Relaxed surfaces of Mo2N3 (Cm)

Miller indices refer to the conventional cell with roughly a = 5.0 Å, b = 8.6 Å, c = 5.3 Å, beta = 108.5°. A slab's termination, or an adsorbate's site, needn't be the most stable one. Unless it was free, the lattice is the bulk crystal's, which may come from another functional.

A (011) slab (20 Mo and 30 N atoms), relaxed in r2SCAN with the first 19 atoms held:
50
Lattice="4.9898 0 0 -1.6814 9.9581 0 0 0 25.4489" pbc="T T F"
N -0.072 8.093 10.925
N 2.487 3.056 10.958
Mo 3.28 4.954 11.255
N -0.098 1.876 11.638
N 2.499 6.854 11.637
Mo 0.785 3.745 11.966
N 2.487 0.707 12.337
N -0.072 5.629 12.372
Mo -0.884 7.434 12.624
Mo 3.309 2.553 12.791
N 2.423 4.39 13.099
N 3.301 9.312 13.132
Mo 0.785 1.252 13.429
N 0.004 3.152 13.811
N 0.716 8.131 13.812
Mo 3.28 0.042 14.14
N 2.423 1.927 14.546
N 3.301 6.962 14.511
Mo 1.611 3.731 14.798
N -0.037 9.883 7.322
N 1.403 3.305 7.579
Mo 2.157 1.587 8.027
N 2.467 8.182 8.044
N 4.004 1.629 8.362
Mo 0.875 4.799 8.46
Mo 3.239 9.903 8.475
N 0.025 6.754 8.736
Mo 0.772 8.681 9.109
N 2.374 5.537 9.439
N 1.493 0.642 9.645
Mo 3.27 7.447 9.764
N 0.008 4.398 10.136
N 2.396 9.29 10.251
Mo 3.243 1.143 10.472
Mo 0.809 6.283 10.635
Mo -0.881 8.8 14.972
N -0.075 0.703 15.272
N 0.806 5.63 15.284
Mo 1.602 7.494 15.616
N 3.215 4.445 15.92
N 0.808 9.423 16.005
Mo -0.878 6.315 16.351
N 0.787 3.397 16.62
N 3.224 8.247 16.78
Mo 4.039 0.145 16.859
Mo 1.6 5.167 17.162
Mo 4.065 3.523 17.435
N 0.746 6.879 17.39
N 3.792 1.605 17.875
N 3.219 4.951 18.298

A (011) slab (20 Mo and 30 N atoms), relaxed in r2SCAN with the first 18 atoms held:
50
Lattice="4.9898 0 0 -1.6814 9.9581 0 0 0 26.2115" pbc="T T F"
Mo 2.466 1.192 11.266
N 2.487 8.112 11.638
N 1.609 3.076 11.672
Mo 0.797 4.881 11.925
Mo 0.001 0 12.091
N 4.104 1.838 12.4
N -0.008 6.759 12.432
Mo 0.785 8.657 12.73
N 1.686 0.599 13.111
N 2.397 5.579 13.112
Mo 3.28 7.447 13.44
N -0.008 4.409 13.812
N 2.423 9.332 13.846
Mo 3.292 1.179 14.099
Mo 0.814 6.256 14.265
N 2.487 3.056 14.606
N -0.072 8.093 14.574
Mo 3.28 4.954 14.904
N -0.824 5.72 7.424
N 1.646 4.507 8.059
Mo 2.652 6.139 8.303
N 2.238 8.052 8.453
N 4.166 3.163 8.854
Mo -0.023 4.937 9.036
N 1.636 1.896 9.563
N -0.919 6.683 9.698
Mo 2.516 3.659 9.795
Mo 3.316 8.315 9.88
N 4.189 0.515 10.278
N 1.597 5.52 10.251
Mo -0.018 2.389 10.588
N -0.095 9.301 10.915
N 4.177 4.31 10.969
N -0.111 1.864 15.309
N 2.506 6.833 15.303
Mo 0.755 3.744 15.607
N 2.47 0.702 16
N -0.079 5.612 16.039
Mo -0.818 7.465 16.231
Mo 3.279 2.544 16.447
N 2.397 4.408 16.806
N 3.244 9.245 16.756
Mo 0.71 1.204 17.088
N -0.079 3.167 17.543
N 0.639 8.22 17.451
Mo 3.202 0.017 17.747
N 2.359 1.913 18.308
Mo 1.559 3.599 18.298
Mo -0.863 8.834 18.495
N 4.798 0.51 18.837

A (111) slab (16 Mo and 24 N atoms), relaxed in r2SCAN with the first 14 atoms held:
40
Lattice="4.9659 0 0 1.6143 7.6611 0 0 0 25.0534" pbc="T T F"
Mo 4.113 2.637 11.021
N 3.286 0.824 11.104
Mo 4.103 6.531 11.079
N 4.887 4.59 11.158
Mo 1.603 5.438 12.035
N 2.531 3.56 12.059
N 2.461 7.342 12.085
N 4.917 2.502 12.969
N 4.911 6.317 12.999
Mo 4.122 4.412 13.075
Mo 1.644 3.283 13.918
N 2.441 5.236 13.943
Mo 3.268 7.05 13.861
N 2.428 1.342 13.998
N 2.946 5.089 7.179
N 3.39 1.525 7.289
Mo 2.521 3.229 7.473
N 5.762 3.995 8.215
N 0.775 0.206 8.323
Mo 4.983 2.135 8.32
Mo 1.647 5.667 8.339
Mo 2.471 1.011 9.188
N 4.989 6.821 9.193
N 3.289 2.974 9.262
N 2.419 5.735 10.127
Mo 0.003 0 10.227
N 0.808 1.894 10.183
N 0.086 0.317 14.91
Mo 4.106 2.185 14.898
N 4.964 4.078 14.94
N 4.181 6.828 15.704
N 2.408 3.053 15.886
Mo 1.686 1.121 15.954
Mo 4.196 0.048 16.733
Mo 5.614 3.856 16.695
N 4.958 1.982 16.868
N 1.706 5.886 16.996
Mo 3.477 6.278 17.406
N 2.525 0.43 17.796
N 4.47 4.726 17.839

A (11-2) slab (20 Mo and 30 N atoms), relaxed in r2SCAN with the first 17 atoms held:
50
Lattice="4.9659 0 0 -0.7969 8.7692 0 0 0 26.5786" pbc="T T F"
N 4.142 1.295 11.426
Mo 2.537 8.148 11.674
N 3.423 6.277 11.847
N 1.671 2.469 12.251
Mo 0.834 0.567 12.509
N 0.843 7.411 12.658
Mo 0.04 5.488 12.99
N 4.199 3.693 13.128
Mo 3.352 1.821 13.258
N 3.32 8.687 13.54
N 1.683 4.824 13.906
Mo 0.875 2.909 14.155
N 1.761 1.037 14.328
N 4.178 5.999 14.732
Mo 3.341 4.097 14.99
N 4.147 2.172 15.139
Mo 3.343 0.248 15.47
N 0.262 0.114 7.273
N 0.723 3.752 7.283
Mo 0.022 2.017 7.863
N 3.338 5.462 8.045
Mo 4.211 7.314 8.131
Mo 2.452 3.574 8.276
N 3.214 1.791 8.54
N 0.817 6.552 8.899
Mo -0.021 4.595 9.154
N 0.856 2.669 9.453
N 3.338 7.713 9.769
Mo 2.487 5.811 9.991
N 3.263 3.926 10.158
Mo 2.507 1.978 10.531
N 1.701 0.164 10.659
Mo 0.056 7.058 10.785
N 0.797 5.158 11.013
N 1.726 7.225 15.589
Mo 0.885 5.362 15.738
N 1.664 3.435 16.019
N 4.19 8.354 16.363
Mo 3.377 6.439 16.63
N 4.253 4.591 16.833
N 2.533 0.758 17.196
Mo 0.881 7.604 17.449
N 1.66 5.716 17.601
Mo 0.86 3.534 17.794
N 0.053 1.888 18.007
Mo 4.234 0.024 18.246
N 4.235 7.014 18.42
Mo 1.726 1.218 18.968
N 2.12 3.09 19.063
N 1.89 8.428 19.397

A (021) slab (16 Mo and 24 N atoms), relaxed in r2SCAN with the first 15 atoms held:
40
Lattice="4.9898 0 0 0.8135 6.6224 0 0 0 27.1009" pbc="T T F"
N 1.686 0.901 11.638
Mo 3.28 5.603 11.901
N 2.487 3.713 12.243
Mo 3.292 1.772 12.38
N 4.918 6.607 12.734
Mo 0.785 4.693 12.969
N 4.892 2.821 13.273
N 2.423 5.676 13.828
Mo 3.309 3.839 14.14
N 2.487 1.946 14.318
N 4.994 4.739 14.907
Mo 0.785 2.819 15.17
N 4.982 0.929 15.512
Mo 1.611 5.611 15.649
N 2.423 3.823 16.003
N 1.523 4.457 7.308
Mo 2.501 2.909 7.721
N 1.658 1.122 7.8
N 4.177 3.49 8.211
Mo 5.009 1.778 8.747
Mo 0.88 4.646 9.029
N 4.992 6.531 8.956
N 1.645 2.862 9.519
Mo 2.495 0.903 9.71
N 2.395 5.637 9.979
N 4.155 1.877 10.594
Mo 0.813 6.617 10.885
N 4.96 4.743 11.053
Mo 3.258 1.917 16.248
N 2.41 0.036 16.544
N 4.908 2.877 17.148
Mo 0.812 1.038 17.456
N 0.747 5.733 17.554
N 2.536 1.935 18.255
Mo 3.246 0.004 18.375
Mo 4.261 2.833 18.917
N 3.128 4.982 18.975
N 4.887 0.945 19.376
Mo 1.371 5.498 19.4
N 5.383 3.998 19.893

A (13-2) slab (24 Mo and 36 N atoms), relaxed in r2SCAN with the first 23 atoms held:
60
Lattice="6.6722 0 0 1.8505 8.428 0 0 0 26.1242" pbc="T T F"
N 5.839 6.038 11.132
N 4.694 0.47 11.224
N 5.247 3.338 11.15
Mo 4.011 5.03 11.407
N 1.715 1.138 11.474
N 2.336 3.949 11.478
N 2.95 6.69 11.514
Mo 0 -0.001 11.615
Mo 7.213 2.859 11.682
Mo 7.811 5.658 11.663
N 6.447 1.473 13.053
N 7.152 4.333 13.145
N 7.706 7.201 13.071
Mo 4.619 0.465 13.328
N 3.558 2.125 13.435
N 4.174 5.001 13.395
N 4.795 7.812 13.399
Mo 2.459 3.862 13.536
Mo 1.748 1.093 13.584
Mo 3 6.722 13.603
N 1.642 2.636 14.992
N 2.234 5.336 14.974
N 2.939 8.196 15.066
N 2.795 5.504 7.163
N 1.758 1.141 7.374
N 5.212 1.954 7.608
N 5.955 4.703 7.59
N 6.561 7.36 7.568
Mo 3.675 0.753 7.744
Mo 7.696 5.765 7.664
Mo 4.127 3.563 7.884
Mo 4.669 6.281 7.87
Mo 1.479 1.148 9.152
N 3.404 2.206 9.186
N 4.667 7.861 9.166
N 4.093 5.008 9.346
N 6.528 0.083 9.546
N 7.163 2.82 9.605
N 7.77 5.716 9.552
Mo 5.349 1.805 9.73
Mo 6.068 4.549 9.691
Mo 6.59 7.443 9.751
Mo 6.996 4.234 15.096
N 4.782 0.433 15.337
N 6.024 5.947 15.318
N 5.42 3.226 15.476
Mo 4.208 4.959 15.51
Mo 4.936 7.711 15.454
Mo 3.599 2.157 15.553
N 2.816 0.712 16.944
N 4.263 6.477 16.942
N 3.582 3.637 16.977
Mo 2.709 8.326 16.972
N 6.626 1.446 17.192
Mo 6.281 5.998 17.332
Mo 4.802 0.385 17.374
N 7.869 7.198 17.481
Mo 5.264 3.087 17.725
N 6.01 4.629 18.533
N 4.672 1.723 18.774
